Relaxed structures from a DFT study of a Si vacancy near the interface of pseudomorphic Si0.5Ge0.5 on Si(001)

They can include metastable forms and reference structures, such as a clean host or a free molecule. Learned potentials proposed many of the starting structures, and made any amorphous part.

A periodic cell (Ge60Si179, charge -4), relaxed in r2SCAN:
239
Lattice="12.174 0 0 0 12.174 0 0 0 33.1968" pbc="T T T"
Ge 7.914 0.599 0.699
Si 11.593 1.823 0.682
Si 3.049 3.024 0.74
Si 6.676 4.269 0.678
Ge 10.349 5.474 0.674
Ge 1.836 6.674 0.726
Si 5.469 7.97 0.697
Ge 9.121 9.168 0.708
Ge 0.633 10.316 0.708
Si 4.272 11.578 0.735
Ge 0.029 0.027 2.122
Si 3.655 1.212 2.125
Ge 7.251 2.455 2.119
Ge 10.997 3.631 2.111
Si 2.415 4.818 2.121
Ge 6.077 6.113 2.063
Ge 9.788 7.321 2.138
Si 1.231 8.502 2.136
Si 4.897 9.768 2.106
Si 8.486 10.965 2.138
Si 1.865 0.62 3.528
Si 5.447 1.797 3.531
Ge 9.126 3.048 3.535
Si 0.628 4.263 3.531
Ge 4.229 5.481 3.511
Ge 7.902 6.735 3.538
Si 11.637 7.886 3.528
Ge 3.061 9.157 3.522
Si 6.687 10.369 3.521
Ge 10.323 11.562 3.521
Si 6.084 0.002 4.913
Si 0.022 6.069 4.897
Si 3.649 7.312 4.914
Si 7.291 8.569 4.906
Ge 10.998 9.705 4.921
Si 2.467 11.007 4.92
Ge 9.726 1.216 5.004
Ge 1.222 2.433 4.956
Ge 4.864 3.626 4.958
Ge 8.496 4.88 4.98
Si 7.852 0.621 6.343
Ge 1.841 6.671 6.322
Ge 5.48 7.906 6.3
Ge 9.124 9.099 6.337
Si 4.27 11.601 6.29
Si 11.575 1.824 6.392
Si 3.036 3.063 6.379
Si 6.686 4.231 6.375
Ge 10.395 5.486 6.363
Ge 0.649 10.42 6.355
Si 7.267 2.422 7.731
Si 10.988 3.633 7.743
Ge 4.857 9.777 7.711
Ge 8.553 10.995 7.742
Si 0.008 0.043 7.8
Ge 3.659 1.22 7.754
Si 2.46 4.862 7.758
Ge 6.089 6.065 7.78
Si 9.72 7.287 7.774
Ge 1.197 8.521 7.766
Ge 9.129 3.024 9.101
Si 1.823 0.628 9.172
Si 5.487 1.87 9.157
Ge 0.629 4.25 9.171
Si 4.241 5.454 9.164
Si 7.932 6.714 9.153
Ge 11.517 7.898 9.215
Ge 3.042 9.153 9.194
Ge 6.7 10.37 9.165
Si 10.384 11.556 9.161
Si 4.833 3.65 10.541
Ge 8.52 4.885 10.54
Si 2.411 11.002 10.543
Ge 6.116 0.066 10.584
Ge 9.743 1.19 10.575
Si 1.262 2.424 10.579
Si 0.017 6.063 10.604
Ge 3.663 7.267 10.611
Ge 7.34 8.527 10.607
Si 10.916 9.758 10.578
Ge 0.597 10.372 11.942
Si 7.931 0.628 12.025
Ge 11.618 1.814 11.991
Si 3.052 3.053 11.961
Ge 6.665 4.224 11.96
Ge 10.366 5.45 12.01
Si 1.814 6.636 11.994
Si 5.504 7.897 11.991
Si 9.141 9.243 12.028
Ge 4.222 11.611 11.96
Si 3.649 1.266 13.358
Si 7.361 2.446 13.387
Si 2.404 4.83 13.384
Ge 6.063 6.076 13.422
Ge 9.696 7.348 13.381
Ge 1.218 8.496 13.356
Ge 4.928 9.752 13.36
Si 8.672 11.086 13.449
Si 12.14 12.141 13.399
Ge 10.853 3.562 13.505
Ge 1.819 0.637 14.727
Ge 5.497 1.826 14.755
Si 0.586 4.238 14.769
Si 4.204 5.44 14.792
Si 7.936 6.592 14.808
Ge 11.522 8.029 14.829
Ge 3.083 9.1 14.793
Ge 6.798 10.42 14.777
Si 9.099 2.644 14.938
Si 10.371 11.976 14.91
Si 8.532 4.693 16.11
Si 10.933 9.966 16.138
Si 6.226 0.074 16.215
Ge 1.073 2.403 16.23
Si 4.841 3.647 16.171
Ge 12.155 6.081 16.172
Si 3.66 7.254 16.184
Ge 7.359 8.485 16.17
Ge 2.479 10.987 16.197
Ge 8.259 0.868 17.374
Si 11.253 1.58 17.408
Si 3.016 3.028 17.534
Si 6.684 4.263 17.525
Si 10.299 5.394 17.526
Si 5.477 7.909 17.538
Si 9.194 9.191 17.542
Si 4.37 11.609 17.537
Si 1.838 6.688 17.556
Si 0.597 10.374 17.559
Si 10.924 3.515 18.82
Si 8.554 11.056 18.84
Si 0.004 0.028 18.912
Si 3.67 1.225 18.904
Si 7.288 2.449 18.907
Si 2.43 4.849 18.904
Si 6.09 6.088 18.888
Si 9.757 7.293 18.853
Si 1.222 8.527 18.887
Si 4.897 9.756 18.888
Si 0.567 4.212 20.206
Si 7.929 6.71 20.238
Si 11.572 7.892 20.244
Si 3.057 9.144 20.243
Si 6.745 10.378 20.218
Si 1.841 0.606 20.258
Si 5.482 1.845 20.269
Si 9.117 3.056 20.259
Si 4.265 5.474 20.256
Si 10.361 11.554 20.264
Si 6.096 0.002 21.607
Si 9.738 1.218 21.61
Si 1.222 2.432 21.61
Si 4.871 3.659 21.633
Si 8.536 4.885 21.616
Si 0.002 6.054 21.59
Si 3.66 7.31 21.606
Si 7.32 8.542 21.594
Si 10.962 9.723 21.613
Si 2.448 10.958 21.62
Si 7.919 0.609 22.977
Si 11.567 1.824 22.972
Si 3.04 3.052 22.981
Si 6.708 4.271 22.978
Si 10.358 5.483 22.98
Si 1.828 6.687 22.958
Si 5.493 7.921 22.963
Si 9.139 9.125 22.978
Si 0.615 10.341 22.973
Si 4.276 11.562 22.976
Si 3.658 1.218 24.332
Si 7.312 2.437 24.337
Si 10.964 3.651 24.338
Si 2.437 4.875 24.341
Si 6.096 6.094 24.336
Si 9.748 7.304 24.346
Si 1.224 8.513 24.329
Si 4.882 9.737 24.338
Si 8.529 10.954 24.339
Si 0.004 12.171 24.334
Si 1.832 0.61 25.695
Si 5.484 1.828 25.697
Si 9.139 3.042 25.703
Si 0.612 4.268 25.704
Si 4.269 5.481 25.698
Si 7.921 6.694 25.706
Si 11.575 7.917 25.705
Si 3.05 9.126 25.693
Si 6.705 10.343 25.703
Si 10.354 11.565 25.703
Si 6.093 -0.001 27.059
Si 9.747 1.216 27.067
Si 1.225 2.439 27.061
Si 4.877 3.653 27.062
Si 8.527 4.865 27.068
Si 0.003 6.091 27.071
Si 3.657 7.304 27.061
Si 7.313 8.519 27.069
Si 10.964 9.742 27.069
Si 2.441 10.956 27.056
Si 7.916 0.608 28.425
Si 11.576 1.829 28.427
Si 3.051 3.048 28.427
Si 6.701 4.256 28.431
Si 10.352 5.478 28.432
Si 1.834 6.702 28.431
Si 5.482 7.907 28.425
Si 9.136 9.132 28.433
Si 0.62 10.356 28.425
Si 4.266 11.566 28.421
Si 0.018 0.007 29.792
Si 3.657 1.218 29.787
Si 7.305 2.427 29.797
Si 10.965 3.651 29.795
Si 2.445 4.875 29.792
Si 6.086 6.081 29.793
Si 9.737 7.302 29.795
Si 1.226 8.533 29.791
Si 4.874 9.736 29.781
Si 8.525 10.961 29.794
Si 11.568 7.921 31.144
Si 6.691 10.352 31.149
Si 10.362 11.576 31.146
Si 1.843 0.61 31.167
Si 5.473 1.827 31.163
Si 9.136 3.038 31.154
Si 0.625 4.256 31.155
Si 4.266 5.48 31.17
Si 7.905 6.698 31.159
Si 3.056 9.136 31.157
Si 9.772 1.222 32.518
Si 1.241 2.438 32.534
Si 4.851 3.645 32.538
Si 8.49 4.855 32.505
Si 0.012 6.092 32.487
Si 3.674 7.319 32.524
Si 7.282 8.525 32.513
Si 10.962 9.749 32.496
Si 2.479 10.962 32.53
Si 6.061 12.165 32.516

A periodic cell (Ge60Si179, charge -4), relaxed in r2SCAN:
239
Lattice="12.174 0 0 0 12.174 0 0 0 33.1968" pbc="T T T"
Ge 7.901 0.598 0.697
Si 11.581 1.822 0.681
Si 3.035 3.024 0.736
Si 6.665 4.267 0.677
Ge 10.336 5.474 0.674
Ge 1.823 6.673 0.725
Si 5.456 7.969 0.694
Ge 9.108 9.166 0.708
Ge 0.619 10.315 0.708
Si 4.258 11.576 0.732
Ge 0.021 0.029 2.122
Si 3.645 1.212 2.122
Ge 7.244 2.456 2.118
Ge 10.99 3.632 2.11
Si 2.408 4.819 2.121
Ge 6.068 6.113 2.06
Ge 9.779 7.323 2.139
Si 1.221 8.503 2.135
Si 4.887 9.768 2.105
Si 8.476 10.967 2.137
Si 1.859 0.624 3.53
Si 5.438 1.797 3.527
Ge 9.121 3.048 3.535
Si 0.621 4.266 3.532
Ge 4.224 5.481 3.511
Ge 7.891 6.738 3.537
Si 11.63 7.888 3.53
Ge 3.052 9.158 3.52
Si 6.678 10.371 3.52
Ge 10.315 11.565 3.519
Si 6.078 0.006 4.912
Si 0.021 6.074 4.899
Si 3.646 7.314 4.91
Si 7.285 8.574 4.907
Ge 10.992 9.711 4.919
Si 2.464 11.013 4.919
Ge 9.725 1.219 5.007
Ge 1.221 2.439 4.96
Ge 4.859 3.625 4.956
Ge 8.492 4.882 4.976
Si 7.849 0.625 6.342
Ge 1.844 6.672 6.323
Ge 5.473 7.917 6.3
Ge 9.121 9.104 6.337
Si 4.266 11.607 6.292
Si 11.577 1.827 6.396
Si 3.036 3.071 6.385
Si 6.684 4.227 6.369
Ge 10.39 5.491 6.36
Ge 0.646 10.428 6.351
Si 7.267 2.423 7.734
Si 10.989 3.642 7.741
Ge 4.857 9.79 7.718
Ge 8.55 11 7.743
Si 0.013 0.048 7.807
Ge 3.66 1.227 7.76
Si 2.468 4.872 7.769
Ge 6.084 6.065 7.762
Si 9.721 7.294 7.771
Ge 1.211 8.532 7.756
Ge 9.135 3.023 9.1
Si 7.923 6.705 9.133
Si 1.828 0.631 9.185
Si 5.488 1.876 9.162
Ge 0.629 4.256 9.173
Si 4.252 5.477 9.173
Ge 11.532 7.913 9.195
Ge 3.042 9.171 9.204
Ge 6.702 10.385 9.173
Si 10.385 11.561 9.161
Si 4.835 3.664 10.537
Ge 8.509 4.883 10.53
Ge 6.112 0.078 10.602
Ge 9.734 1.187 10.58
Si 1.27 2.434 10.586
Si 0.041 6.093 10.587
Ge 3.691 7.304 10.626
Ge 7.32 8.504 10.578
Si 10.925 9.761 10.568
Si 2.43 11.017 10.572
Si 7.936 0.628 12.046
Ge 11.617 1.806 11.989
Si 3.06 3.063 11.963
Ge 6.665 4.217 11.964
Ge 10.372 5.489 11.962
Si 1.835 6.667 11.988
Si 5.518 7.958 12.035
Si 9.133 9.192 11.964
Ge 0.598 10.381 11.951
Ge 4.233 11.634 12.009
Si 3.73 1.332 13.39
Si 7.232 2.407 13.41
Ge 10.927 3.636 13.432
Si 2.43 4.859 13.365
Ge 6.059 6.088 13.408
Ge 9.7 7.347 13.372
Ge 1.265 8.524 13.37
Si 8.539 10.956 13.374
Si 0.015 12.16 13.419
Ge 5.031 9.837 13.458
Ge 1.893 0.633 14.735
Si 10.351 11.562 14.741
Si 9.04 3.011 14.769
Si 0.623 4.262 14.755
Si 4.213 5.451 14.796
Si 7.908 6.662 14.795
Ge 11.565 7.964 14.803
Ge 3.142 9.14 14.811
Ge 5.552 1.58 14.948
Ge 6.803 10.704 15.029
Si 4.836 3.6 16.091
Si 8.48 4.829 16.147
Ge 7.34 8.548 16.13
Ge 9.445 1.099 16.167
Ge 1.144 2.43 16.186
Ge 0.005 6.064 16.182
Si 3.679 7.269 16.183
Si 11.003 9.816 16.184
Ge 2.697 11.059 16.239
Si 7.278 0.279 17.32
Si 11.401 1.769 17.511
Si 3.049 3.036 17.538
Si 6.63 4.216 17.499
Si 10.297 5.432 17.529
Si 5.499 7.91 17.544
Si 0.706 10.399 17.528
Si 1.856 6.698 17.557
Si 9.179 9.128 17.552
Si 4.688 11.733 17.597
Si 7.189 2.285 18.765
Si 8.414 10.951 18.835
Si 3.652 1.214 18.918
Si 10.893 3.604 18.886
Si 2.424 4.849 18.901
Si 6.075 6.057 18.88
Si 9.743 7.28 18.887
Si 1.222 8.535 18.888
Si 4.888 9.755 18.898
Si 12.133 12.172 18.886
Si 1.794 0.608 20.24
Si 9.027 2.961 20.171
Si 0.572 4.234 20.235
Si 7.901 6.671 20.243
Si 11.563 7.896 20.244
Si 3.047 9.138 20.244
Si 10.272 11.55 20.2
Si 5.448 1.845 20.285
Si 4.251 5.467 20.261
Si 6.696 10.286 20.293
Si 9.699 1.195 21.586
Si 1.192 2.424 21.612
Si 4.851 3.657 21.646
Si 8.487 4.811 21.568
Si 12.158 6.065 21.605
Si 3.638 7.301 21.609
Si 7.295 8.474 21.644
Si 10.914 9.731 21.581
Si 2.409 10.954 21.605
Si 6.066 12.155 21.605
Si 10.317 5.443 22.944
Si 7.889 0.588 22.971
Si 11.528 1.814 22.955
Si 3.016 3.037 22.982
Si 6.684 4.256 22.986
Si 1.81 6.681 22.969
Si 5.458 7.891 22.99
Si 9.121 9.106 22.981
Si 0.573 10.338 22.952
Si 4.239 11.559 22.97
Si 3.631 1.208 24.336
Si 7.289 2.418 24.336
Si 10.933 3.637 24.33
Si 2.413 4.861 24.342
Si 9.725 7.272 24.327
Si 1.191 8.512 24.322
Si 4.848 9.73 24.334
Si 8.504 10.939 24.336
Si 12.146 12.163 24.322
Si 6.071 6.073 24.355
Si 1.8 0.602 25.69
Si 5.461 1.816 25.698
Si 9.113 3.032 25.701
Si 0.585 4.254 25.698
Si 4.241 5.462 25.706
Si 7.901 6.686 25.707
Si 11.547 7.895 25.693
Si 3.019 9.121 25.69
Si 6.676 10.336 25.699
Si 10.329 11.554 25.698
Si 9.725 1.207 27.064
Si 1.2 2.429 27.059
Si 4.855 3.638 27.067
Si 8.506 4.856 27.068
Si 12.158 6.079 27.066
Si 3.632 7.296 27.058
Si 7.29 8.513 27.065
Si 10.938 9.726 27.059
Si 2.415 10.95 27.052
Si 6.07 12.164 27.06
Si 7.895 0.602 28.424
Si 11.553 1.821 28.425
Si 3.027 3.036 28.427
Si 6.68 4.249 28.431
Si 10.332 5.471 28.429
Si 1.812 6.693 28.428
Si 5.46 7.901 28.42
Si 9.113 9.127 28.43
Si 0.595 10.344 28.418
Si 4.241 11.559 28.419
Si 3.636 1.21 29.789
Si 7.287 2.422 29.797
Si 10.947 3.646 29.794
Si 2.427 4.868 29.791
Si 6.067 6.077 29.791
Si 9.718 7.298 29.791
Si 1.206 8.526 29.788
Si 4.854 9.73 29.777
Si 8.507 10.957 29.794
Si 12.172 12.172 29.787
Si 11.55 7.917 31.142
Si 6.672 10.348 31.147
Si 10.345 11.572 31.145
Si 1.823 0.603 31.166
Si 5.455 1.824 31.162
Si 9.119 3.035 31.154
Si 0.607 4.252 31.153
Si 4.248 5.476 31.168
Si 7.888 6.695 31.156
Si 3.038 9.132 31.154
Si 9.759 1.22 32.518
Si 1.227 2.434 32.531
Si 4.838 3.643 32.537
Si 8.477 4.853 32.504
Si 12.171 6.09 32.486
Si 3.659 7.317 32.522
Si 7.268 8.524 32.511
Si 10.948 9.746 32.496
Si 2.465 10.958 32.528
Si 6.047 12.163 32.514

A periodic cell (Ge60Si179, charge -3, net moment 1 μB), relaxed in r2SCAN:
239
Lattice="12.174 0 0 0 12.174 0 0 0 33.1968" pbc="T T T"
Ge 7.914 0.6 0.7
Si 11.593 1.823 0.683
Si 3.048 3.026 0.74
Si 6.677 4.27 0.679
Ge 10.348 5.476 0.675
Ge 1.837 6.675 0.725
Si 5.469 7.971 0.697
Ge 9.121 9.168 0.708
Ge 0.632 10.317 0.708
Si 4.272 11.579 0.735
Ge 0.029 0.027 2.122
Si 3.656 1.213 2.125
Ge 7.252 2.458 2.119
Ge 10.998 3.633 2.111
Si 2.416 4.82 2.122
Ge 6.077 6.114 2.063
Ge 9.788 7.322 2.138
Si 1.232 8.503 2.135
Si 4.897 9.769 2.106
Si 8.486 10.966 2.137
Si 1.866 0.62 3.528
Si 5.448 1.798 3.532
Ge 9.128 3.049 3.535
Si 0.628 4.264 3.531
Ge 4.231 5.482 3.511
Ge 7.902 6.736 3.538
Si 11.638 7.887 3.527
Ge 3.061 9.157 3.52
Si 6.688 10.369 3.521
Ge 10.323 11.563 3.521
Si 6.085 0.003 4.912
Si 0.023 6.072 4.898
Si 3.65 7.313 4.913
Si 7.291 8.57 4.907
Ge 10.998 9.706 4.92
Si 2.469 11.008 4.92
Ge 9.727 1.218 5.004
Ge 1.225 2.435 4.956
Ge 4.866 3.628 4.958
Ge 8.498 4.881 4.979
Si 7.853 0.623 6.343
Ge 1.842 6.672 6.322
Ge 5.48 7.908 6.301
Ge 9.126 9.099 6.337
Si 4.271 11.6 6.29
Si 11.577 1.824 6.39
Si 3.038 3.064 6.378
Si 6.689 4.232 6.374
Ge 10.395 5.486 6.362
Ge 0.649 10.42 6.354
Si 7.269 2.424 7.731
Si 10.99 3.634 7.741
Ge 4.856 9.778 7.713
Ge 8.554 10.995 7.74
Si 0.009 0.043 7.798
Ge 3.662 1.221 7.753
Si 2.463 4.864 7.756
Ge 6.092 6.068 7.779
Si 9.722 7.289 7.774
Ge 1.2 8.523 7.765
Ge 9.132 3.025 9.1
Si 1.826 0.627 9.17
Si 5.488 1.87 9.156
Ge 0.632 4.251 9.168
Si 4.244 5.456 9.163
Si 7.933 6.717 9.154
Ge 11.52 7.899 9.213
Ge 3.041 9.154 9.196
Ge 6.702 10.37 9.164
Si 10.385 11.557 9.16
Si 4.835 3.651 10.541
Ge 8.522 4.886 10.538
Si 2.41 11.004 10.547
Ge 6.115 0.065 10.581
Ge 9.745 1.191 10.574
Si 1.267 2.425 10.575
Si 0.021 6.064 10.601
Ge 3.666 7.268 10.61
Ge 7.342 8.529 10.609
Si 10.918 9.759 10.577
Ge 0.594 10.374 11.946
Si 7.931 0.626 12.021
Ge 11.622 1.818 11.984
Si 3.054 3.054 11.961
Ge 6.667 4.226 11.958
Ge 10.367 5.455 12.007
Si 1.817 6.637 11.992
Si 5.507 7.897 11.991
Si 9.146 9.247 12.031
Ge 4.225 11.61 11.96
Si 3.654 1.266 13.357
Si 7.358 2.443 13.38
Si 2.405 4.832 13.384
Ge 6.065 6.075 13.422
Ge 9.697 7.35 13.381
Ge 1.22 8.497 13.356
Ge 4.93 9.751 13.36
Si 12.142 12.151 13.4
Ge 10.86 3.567 13.497
Si 8.673 11.095 13.455
Ge 1.824 0.639 14.727
Ge 5.499 1.822 14.756
Si 0.586 4.241 14.769
Si 4.206 5.439 14.792
Si 7.938 6.585 14.807
Ge 11.522 8.036 14.828
Ge 3.084 9.1 14.793
Ge 6.8 10.415 14.779
Si 9.107 2.639 14.917
Si 10.373 11.998 14.919
Si 8.538 4.682 16.108
Si 10.931 9.975 16.142
Si 6.227 0.069 16.217
Ge 1.074 2.404 16.228
Si 4.84 3.644 16.17
Ge 12.155 6.084 16.173
Si 3.661 7.253 16.184
Ge 7.36 8.479 16.171
Ge 2.48 10.987 16.196
Ge 8.254 0.858 17.383
Si 11.255 1.567 17.398
Si 3.016 3.025 17.535
Si 6.685 4.258 17.523
Si 10.3 5.39 17.525
Si 5.477 7.906 17.539
Si 9.192 9.189 17.543
Si 4.368 11.607 17.54
Si 1.839 6.685 17.556
Si 0.599 10.37 17.56
Si 10.919 3.506 18.812
Si 8.55 11.052 18.844
Si 0.003 0.021 18.913
Si 3.668 1.223 18.906
Si 7.284 2.446 18.909
Si 2.429 4.846 18.905
Si 6.091 6.084 18.887
Si 9.756 7.29 18.854
Si 1.221 8.523 18.888
Si 4.896 9.753 18.89
Si 0.564 4.204 20.202
Si 7.927 6.707 20.238
Si 11.57 7.888 20.245
Si 3.055 9.142 20.244
Si 6.741 10.376 20.222
Si 1.838 0.605 20.259
Si 5.478 1.842 20.272
Si 9.115 3.053 20.258
Si 4.264 5.47 20.256
Si 10.358 11.55 20.265
Si 6.094 0.001 21.61
Si 9.736 1.215 21.611
Si 1.22 2.431 21.612
Si 4.869 3.658 21.634
Si 8.535 4.883 21.615
Si 0 6.049 21.587
Si 3.659 7.307 21.605
Si 7.319 8.539 21.596
Si 10.96 9.72 21.614
Si 2.445 10.956 21.619
Si 7.918 0.607 22.979
Si 11.565 1.823 22.973
Si 3.038 3.051 22.983
Si 6.707 4.269 22.978
Si 10.356 5.481 22.98
Si 1.825 6.683 22.956
Si 5.491 7.919 22.963
Si 9.137 9.123 22.98
Si 0.613 10.339 22.973
Si 4.272 11.562 22.977
Si 3.656 1.218 24.334
Si 7.311 2.436 24.338
Si 10.962 3.651 24.339
Si 2.435 4.875 24.342
Si 6.094 6.094 24.337
Si 9.747 7.303 24.346
Si 1.221 8.511 24.329
Si 4.88 9.736 24.337
Si 8.527 10.954 24.34
Si 0.002 12.17 24.335
Si 1.83 0.61 25.696
Si 5.482 1.828 25.698
Si 9.137 3.042 25.704
Si 0.61 4.268 25.705
Si 4.267 5.481 25.699
Si 7.92 6.694 25.706
Si 11.573 7.917 25.706
Si 3.048 9.125 25.692
Si 6.703 10.343 25.703
Si 10.352 11.565 25.704
Si 6.091 0 27.06
Si 9.745 1.217 27.068
Si 1.224 2.439 27.062
Si 4.876 3.653 27.063
Si 8.526 4.866 27.069
Si 0.002 6.091 27.072
Si 3.656 7.305 27.062
Si 7.312 8.52 27.069
Si 10.963 9.742 27.07
Si 2.44 10.956 27.055
Si 7.914 0.609 28.427
Si 11.575 1.83 28.428
Si 3.05 3.048 28.427
Si 6.7 4.257 28.432
Si 10.351 5.479 28.433
Si 1.832 6.702 28.432
Si 5.481 7.908 28.425
Si 9.134 9.133 28.433
Si 0.619 10.356 28.425
Si 4.264 11.566 28.421
Si 0.018 0.007 29.793
Si 3.656 1.219 29.788
Si 7.304 2.429 29.798
Si 10.965 3.652 29.796
Si 2.445 4.875 29.793
Si 6.085 6.082 29.792
Si 9.736 7.304 29.796
Si 1.225 8.534 29.792
Si 4.873 9.737 29.78
Si 8.524 10.963 29.795
Si 11.568 7.922 31.145
Si 6.69 10.353 31.149
Si 10.361 11.577 31.146
Si 1.843 0.61 31.168
Si 5.471 1.829 31.163
Si 9.136 3.039 31.155
Si 0.625 4.257 31.155
Si 4.265 5.481 31.169
Si 7.904 6.699 31.158
Si 3.055 9.137 31.156
Si 9.772 1.224 32.52
Si 1.241 2.438 32.534
Si 4.851 3.648 32.539
Si 8.49 4.857 32.506
Si 0.011 6.094 32.488
Si 3.674 7.321 32.524
Si 7.282 8.527 32.514
Si 10.962 9.75 32.498
Si 2.479 10.963 32.53
Si 6.061 12.167 32.516
